Relaxed structures from a DFT study of atomic Cl adsorbed on Si-terminated C54-TiSi2(111) precovered with 17.6 Ti per nm²

They can include metastable forms and reference structures, such as a clean host or a free molecule. Learned potentials proposed many of the starting structures, and made any amorphous part.

A slab (ClSi48Ti48, net moment 4.3 μB), relaxed in rev-vdW-DF2 with the first 30 atoms held:
97
Lattice="11.8869 0 0 -3.2621 11.4608 0 0 0 25" pbc="T T F"
Si 0.07 2.651 6
Si 6.014 2.651 6
Si 2.945 6.471 6
Si 8.889 6.471 6
Si -0.123 10.292 6
Si 5.82 10.292 6
Si 3.042 1.896 6.934
Si 8.986 1.896 6.934
Si -0.026 5.716 6.934
Si 5.917 5.716 6.934
Si 2.849 9.536 6.934
Si 8.792 9.536 6.934
Ti 5.072 0.384 7.256
Ti 11.016 0.384 7.256
Ti 2.004 4.204 7.256
Ti 7.947 4.204 7.256
Ti -1.065 8.024 7.256
Ti 4.879 8.024 7.256
Ti -0.968 3.448 8.19
Ti 4.975 3.448 8.19
Ti 1.907 7.269 8.19
Ti 7.85 7.269 8.19
Ti -1.162 11.089 8.19
Ti 4.782 11.089 8.19
Si 1.062 1.936 8.512
Si 7.005 1.936 8.512
Si 3.937 5.757 8.512
Si 9.88 5.757 8.512
Si 0.868 9.577 8.512
Si 6.812 9.577 8.512
Si 4.024 1.174 9.43
Si 9.966 1.173 9.431
Si 0.955 4.995 9.433
Si 6.896 4.992 9.431
Si -2.115 8.814 9.432
Si 3.827 8.81 9.435
Si 2.954 3.42 9.717
Si 8.899 3.42 9.716
Si -0.11 7.24 9.721
Si 5.83 7.238 9.72
Si 2.762 11.055 9.716
Si 8.704 11.057 9.715
Si -0.074 2.705 10.725
Si 5.869 2.703 10.723
Si 2.792 6.523 10.736
Si 8.742 6.521 10.727
Si -0.265 10.34 10.725
Si 5.67 10.341 10.732
Ti 1.971 1.207 11.005
Ti 7.914 1.209 11.009
Ti -1.097 5.032 11.013
Ti 4.845 5.028 11.011
Ti 1.779 8.849 11.027
Ti 7.716 8.848 11.008
Ti -1.21 8.013 11.849
Ti 4.938 0.364 11.85
Ti 10.875 0.365 11.852
Ti 1.864 4.195 11.857
Ti 7.814 4.184 11.854
Ti 4.743 8.002 11.86
Si 4.016 2.712 12.341
Si -2.133 10.359 12.335
Si 9.957 2.715 12.35
Si 6.887 6.528 12.353
Si 0.932 6.559 12.387
Si 3.812 10.343 12.36
Si 0.672 2.076 13.276
Si 6.61 2.078 13.284
Si 3.554 5.897 13.286
Si 9.502 5.901 13.304
Si 0.477 9.686 13.297
Si 6.414 9.726 13.294
Ti 2.804 0.659 13.604
Ti 8.735 0.667 13.618
Ti -0.255 4.475 13.626
Ti 5.685 4.484 13.628
Ti 8.546 8.314 13.607
Ti 2.626 8.294 13.678
Ti 2.602 3.559 14.312
Ti 8.532 3.572 14.325
Ti 5.481 7.404 14.331
Ti 2.389 11.216 14.323
Ti 8.34 11.226 14.313
Ti -0.531 7.404 14.369
Ti -1.495 9.877 14.942
Ti 4.646 2.191 14.952
Ti 10.591 2.206 14.953
Ti 1.603 5.985 14.974
Ti 7.536 6.018 14.964
Ti 4.448 9.85 14.977
Ti 1.46 1.413 15.689
Ti 7.403 1.404 15.697
Ti 4.346 5.222 15.684
Ti 10.294 5.182 15.73
Ti 1.239 9.055 15.743
Ti 7.233 9.055 15.699
Cl 0.135 6.857 16.831

A slab (ClSi48Ti48, net moment 3.9 μB), relaxed in rev-vdW-DF2 with the first 30 atoms held:
97
Lattice="11.8869 0 0 -3.2621 11.4608 0 0 0 25" pbc="T T F"
Si 0.07 2.651 6
Si 6.014 2.651 6
Si 2.945 6.471 6
Si 8.889 6.471 6
Si -0.123 10.292 6
Si 5.82 10.292 6
Si 3.042 1.896 6.934
Si 8.986 1.896 6.934
Si -0.026 5.716 6.934
Si 5.917 5.716 6.934
Si 2.849 9.536 6.934
Si 8.792 9.536 6.934
Ti 5.072 0.384 7.256
Ti 11.016 0.384 7.256
Ti 2.004 4.204 7.256
Ti 7.947 4.204 7.256
Ti -1.065 8.024 7.256
Ti 4.879 8.024 7.256
Ti -0.968 3.448 8.19
Ti 4.975 3.448 8.19
Ti 1.907 7.269 8.19
Ti 7.85 7.269 8.19
Ti -1.162 11.089 8.19
Ti 4.782 11.089 8.19
Si 1.062 1.936 8.512
Si 7.005 1.936 8.512
Si 3.937 5.757 8.512
Si 9.88 5.757 8.512
Si 0.868 9.577 8.512
Si 6.812 9.577 8.512
Si 4.023 1.172 9.434
Si 9.967 1.175 9.433
Si 0.953 4.994 9.431
Si 6.896 4.99 9.433
Si -2.114 8.815 9.431
Si 3.828 8.813 9.431
Si 2.954 3.417 9.719
Si 8.898 3.42 9.72
Si -0.115 7.24 9.716
Si 5.83 7.238 9.716
Si 2.76 11.059 9.716
Si 8.707 11.061 9.718
Si -0.074 2.703 10.727
Si 5.86 2.704 10.744
Si 2.795 6.525 10.724
Si 8.742 6.521 10.723
Si -0.272 10.343 10.728
Si 5.678 10.345 10.723
Ti 1.973 1.212 11.018
Ti 7.91 1.211 11.015
Ti -1.098 5.03 11.01
Ti 4.838 5.029 11.005
Ti 7.719 8.848 11.009
Ti 1.774 8.851 11.008
Ti 4.934 0.362 11.857
Ti 10.88 0.371 11.855
Ti 1.864 4.189 11.854
Ti 7.81 4.18 11.862
Ti -1.207 8.006 11.854
Ti 4.741 8.002 11.854
Si 0.937 6.537 12.349
Si 6.886 6.535 12.346
Si 3.814 10.348 12.337
Si 4.002 2.702 12.378
Si 9.953 2.72 12.355
Si -2.128 10.354 12.353
Si 0.665 2.086 13.292
Si 6.599 2.098 13.336
Si 3.526 5.914 13.284
Si 9.479 5.906 13.285
Si 0.468 9.729 13.283
Si 6.413 9.731 13.279
Ti 2.789 0.662 13.648
Ti 8.726 0.675 13.592
Ti -0.28 4.492 13.62
Ti 5.649 4.509 13.591
Ti 2.596 8.312 13.618
Ti 8.538 8.312 13.622
Ti 2.574 3.595 14.328
Ti 8.539 3.573 14.343
Ti -0.482 7.405 14.322
Ti 5.465 7.406 14.325
Ti 2.41 11.224 14.305
Ti 8.336 11.224 14.324
Ti 7.512 6.028 14.946
Ti 4.451 9.856 14.947
Ti 4.664 2.234 15.019
Ti 10.579 2.2 14.96
Ti 1.567 6.039 14.96
Ti -1.501 9.844 14.958
Ti 1.453 1.413 15.709
Ti 4.328 5.23 15.69
Ti 10.277 5.239 15.699
Ti 1.263 9.057 15.693
Ti 7.202 9.058 15.7
Ti 7.373 1.384 15.776
Cl 5.645 2.2 17.279

A slab (ClSi48Ti48, net moment 3.8 μB), relaxed in rev-vdW-DF2 with the first 30 atoms held:
97
Lattice="11.8869 0 0 -3.2621 11.4608 0 0 0 25" pbc="T T F"
Si 0.07 2.651 6
Si 6.014 2.651 6
Si 2.945 6.471 6
Si 8.889 6.471 6
Si -0.123 10.292 6
Si 5.82 10.292 6
Si 3.042 1.896 6.934
Si 8.986 1.896 6.934
Si -0.026 5.716 6.934
Si 5.917 5.716 6.934
Si 2.849 9.536 6.934
Si 8.792 9.536 6.934
Ti 5.072 0.384 7.256
Ti 11.016 0.384 7.256
Ti 2.004 4.204 7.256
Ti 7.947 4.204 7.256
Ti -1.065 8.024 7.256
Ti 4.879 8.024 7.256
Ti -0.968 3.448 8.19
Ti 4.975 3.448 8.19
Ti 1.907 7.269 8.19
Ti 7.85 7.269 8.19
Ti -1.162 11.089 8.19
Ti 4.782 11.089 8.19
Si 1.062 1.936 8.512
Si 7.005 1.936 8.512
Si 3.937 5.757 8.512
Si 9.88 5.757 8.512
Si 0.868 9.577 8.512
Si 6.812 9.577 8.512
Si 4.023 1.171 9.432
Si 9.964 1.171 9.432
Si 0.954 4.997 9.429
Si 6.896 4.994 9.431
Si -2.114 8.813 9.432
Si 3.828 8.811 9.435
Si 2.953 3.417 9.711
Si 8.898 3.416 9.713
Si -0.112 7.241 9.72
Si 5.828 7.242 9.722
Si 2.762 11.057 9.72
Si 8.704 11.057 9.716
Si -0.078 2.702 10.721
Si 5.869 2.707 10.733
Si 2.796 6.525 10.735
Si 8.744 6.526 10.722
Si -0.266 10.344 10.738
Si 5.668 10.336 10.729
Ti 1.965 1.208 10.999
Ti 7.913 1.206 11.02
Ti -1.099 5.03 11.009
Ti 4.838 5.032 11.002
Ti 1.778 8.848 11.018
Ti 7.718 8.851 11.012
Ti 1.864 4.192 11.847
Ti 7.818 4.191 11.847
Ti 4.938 0.362 11.862
Ti 10.871 0.36 11.855
Ti -1.2 8.005 11.858
Ti 4.74 7.995 11.874
Si 3.993 2.702 12.33
Si 9.953 2.704 12.342
Si -2.144 10.343 12.34
Si 0.944 6.532 12.362
Si 6.888 6.546 12.355
Si 3.819 10.35 12.368
Si 0.645 2.078 13.269
Si 6.599 2.101 13.296
Si 3.545 5.896 13.336
Si 9.493 5.923 13.28
Si 0.486 9.725 13.293
Si 6.399 9.732 13.301
Ti 2.76 0.639 13.591
Ti 8.716 0.685 13.641
Ti -0.277 4.491 13.621
Ti 5.672 4.493 13.567
Ti 2.608 8.306 13.639
Ti 8.536 8.315 13.62
Ti 2.564 3.565 14.287
Ti 8.56 3.596 14.301
Ti -0.466 7.404 14.332
Ti 2.413 11.24 14.343
Ti 8.329 11.218 14.32
Ti 5.478 7.393 14.37
Ti 4.601 2.196 14.932
Ti 7.531 6.026 14.945
Ti 10.58 2.206 14.958
Ti 1.59 6.013 14.983
Ti -1.497 9.845 14.953
Ti 4.457 9.872 14.984
Ti 1.451 1.41 15.679
Ti 4.444 4.98 15.748
Ti 10.284 5.235 15.697
Ti 1.27 9.058 15.705
Ti 7.22 9.052 15.709
Ti 7.288 1.594 15.766
Cl 5.486 2.847 17.161

A slab (ClSi48Ti48, net moment 4.4 μB), relaxed in rev-vdW-DF2 with the first 30 atoms held:
97
Lattice="11.8869 0 0 -3.2621 11.4608 0 0 0 25" pbc="T T F"
Si 0.07 2.651 6
Si 6.014 2.651 6
Si 2.945 6.471 6
Si 8.889 6.471 6
Si -0.123 10.292 6
Si 5.82 10.292 6
Si 3.042 1.896 6.934
Si 8.986 1.896 6.934
Si -0.026 5.716 6.934
Si 5.917 5.716 6.934
Si 2.849 9.536 6.934
Si 8.792 9.536 6.934
Ti 5.072 0.384 7.256
Ti 11.016 0.384 7.256
Ti 2.004 4.204 7.256
Ti 7.947 4.204 7.256
Ti -1.065 8.024 7.256
Ti 4.879 8.024 7.256
Ti -0.968 3.448 8.19
Ti 4.975 3.448 8.19
Ti 1.907 7.269 8.19
Ti 7.85 7.269 8.19
Ti -1.162 11.089 8.19
Ti 4.782 11.089 8.19
Si 1.062 1.936 8.512
Si 7.005 1.936 8.512
Si 3.937 5.757 8.512
Si 9.88 5.757 8.512
Si 0.868 9.577 8.512
Si 6.812 9.577 8.512
Si 4.02 1.17 9.43
Si 9.97 1.17 9.435
Si 0.953 4.992 9.431
Si 6.898 4.994 9.431
Si -2.115 8.812 9.432
Si 3.831 8.814 9.433
Si 2.955 3.416 9.716
Si 8.899 3.414 9.716
Si -0.113 7.236 9.716
Si 5.827 7.237 9.718
Si 2.763 11.058 9.717
Si 8.705 11.056 9.723
Si -0.078 2.7 10.734
Si 5.869 2.704 10.72
Si 2.802 6.526 10.728
Si 8.741 6.521 10.729
Si -0.271 10.34 10.729
Si 5.674 10.348 10.732
Ti 1.967 1.204 11.007
Ti 7.912 1.209 11.005
Ti -1.1 5.027 11.011
Ti 4.843 5.028 11.007
Ti 7.716 8.845 11.007
Ti 1.777 8.851 11.005
Ti 4.935 0.365 11.852
Ti 10.887 0.358 11.873
Ti 1.868 4.186 11.853
Ti 7.809 4.187 11.851
Ti -1.196 7.999 11.856
Ti 4.743 8.016 11.86
Si 4.006 2.71 12.334
Si 0.946 6.533 12.349
Si 6.878 6.533 12.35
Si 9.95 2.705 12.361
Si -2.137 10.341 12.351
Si 3.817 10.373 12.367
Si 0.67 2.087 13.299
Si 6.615 2.069 13.267
Si 3.552 5.911 13.287
Si 9.484 5.894 13.284
Si 0.475 9.716 13.282
Si 6.441 9.715 13.293
Ti 2.79 0.664 13.609
Ti 8.757 0.667 13.631
Ti -0.268 4.495 13.62
Ti 5.673 4.48 13.614
Ti 2.605 8.307 13.611
Ti 8.557 8.297 13.62
Ti 2.603 3.588 14.312
Ti 8.522 3.585 14.323
Ti -0.472 7.392 14.327
Ti 5.472 7.406 14.338
Ti 2.369 11.22 14.344
Ti 8.404 11.222 14.378
Ti 4.635 2.212 14.939
Ti 10.608 2.226 14.988
Ti 1.582 6.023 14.956
Ti 7.515 6.011 14.959
Ti -1.468 9.83 14.963
Ti 4.438 9.857 14.97
Ti 1.513 1.434 15.7
Ti 7.345 1.464 15.703
Ti 4.349 5.215 15.699
Ti 10.269 5.218 15.7
Ti 1.298 9.028 15.699
Ti 7.265 8.97 15.715
Cl 9.522 0.138 16.148

A slab (ClSi48Ti48, net moment 4.7 μB), relaxed in rev-vdW-DF2 with the first 30 atoms held:
97
Lattice="11.8869 0 0 -3.2621 11.4608 0 0 0 25" pbc="T T F"
Si 0.07 2.651 6
Si 6.014 2.651 6
Si 2.945 6.471 6
Si 8.889 6.471 6
Si -0.123 10.292 6
Si 5.82 10.292 6
Si 3.042 1.896 6.934
Si 8.986 1.896 6.934
Si -0.026 5.716 6.934
Si 5.917 5.716 6.934
Si 2.849 9.536 6.934
Si 8.792 9.536 6.934
Ti 5.072 0.384 7.256
Ti 11.016 0.384 7.256
Ti 2.004 4.204 7.256
Ti 7.947 4.204 7.256
Ti -1.065 8.024 7.256
Ti 4.879 8.024 7.256
Ti -0.968 3.448 8.19
Ti 4.975 3.448 8.19
Ti 1.907 7.269 8.19
Ti 7.85 7.269 8.19
Ti -1.162 11.089 8.19
Ti 4.782 11.089 8.19
Si 1.062 1.936 8.512
Si 7.005 1.936 8.512
Si 3.937 5.757 8.512
Si 9.88 5.757 8.512
Si 0.868 9.577 8.512
Si 6.812 9.577 8.512
Si 4.02 1.174 9.428
Si 9.963 1.171 9.434
Si 0.952 4.995 9.431
Si 6.899 4.992 9.431
Si -2.115 8.814 9.435
Si 3.831 8.812 9.432
Si 2.954 3.419 9.716
Si 8.899 3.417 9.717
Si -0.116 7.241 9.719
Si 5.833 7.237 9.714
Si 2.765 11.059 9.716
Si 8.704 11.059 9.723
Si -0.083 2.698 10.727
Si 5.873 2.705 10.723
Si 2.795 6.524 10.731
Si 8.746 6.527 10.724
Si -0.275 10.346 10.737
Si 5.675 10.34 10.734
Ti 1.963 1.211 11.007
Ti 7.914 1.204 11.02
Ti -1.1 5.027 11.012
Ti 4.844 5.031 11.005
Ti 1.771 8.854 11.005
Ti 7.72 8.851 11.02
Ti 4.935 0.367 11.849
Ti 4.747 8.001 11.847
Ti 10.873 0.358 11.865
Ti 1.858 4.18 11.851
Ti 7.816 4.19 11.854
Ti -1.2 8.008 11.866
Si 4.009 2.718 12.34
Si 0.922 6.519 12.346
Si 6.893 6.536 12.345
Si 9.948 2.704 12.354
Si -2.135 10.347 12.363
Si 3.826 10.343 12.358
Si 0.653 2.091 13.287
Si 6.619 2.097 13.277
Si 3.541 5.896 13.276
Si 9.486 5.923 13.293
Si 0.472 9.735 13.322
Si 6.394 9.725 13.323
Ti 2.778 0.681 13.6
Ti -0.284 4.491 13.63
Ti 5.674 4.49 13.612
Ti 2.585 8.291 13.566
Ti 8.54 8.316 13.649
Ti 8.739 0.667 13.659
Ti 2.589 3.583 14.316
Ti 8.548 3.595 14.326
Ti -0.47 7.404 14.341
Ti 5.469 7.394 14.304
Ti 2.41 11.249 14.267
Ti 8.351 11.222 14.345
Ti 4.633 2.217 14.944
Ti 1.578 6.025 14.947
Ti 10.584 2.208 14.968
Ti 7.515 6.024 14.959
Ti -1.484 9.858 14.983
Ti 4.371 9.794 15.053
Ti 1.465 1.431 15.698
Ti 7.386 1.441 15.691
Ti 4.342 5.221 15.691
Ti 10.275 5.245 15.709
Ti 1.431 9.03 15.745
Ti 7.193 9.035 15.715
Cl 3.273 9.44 17.291
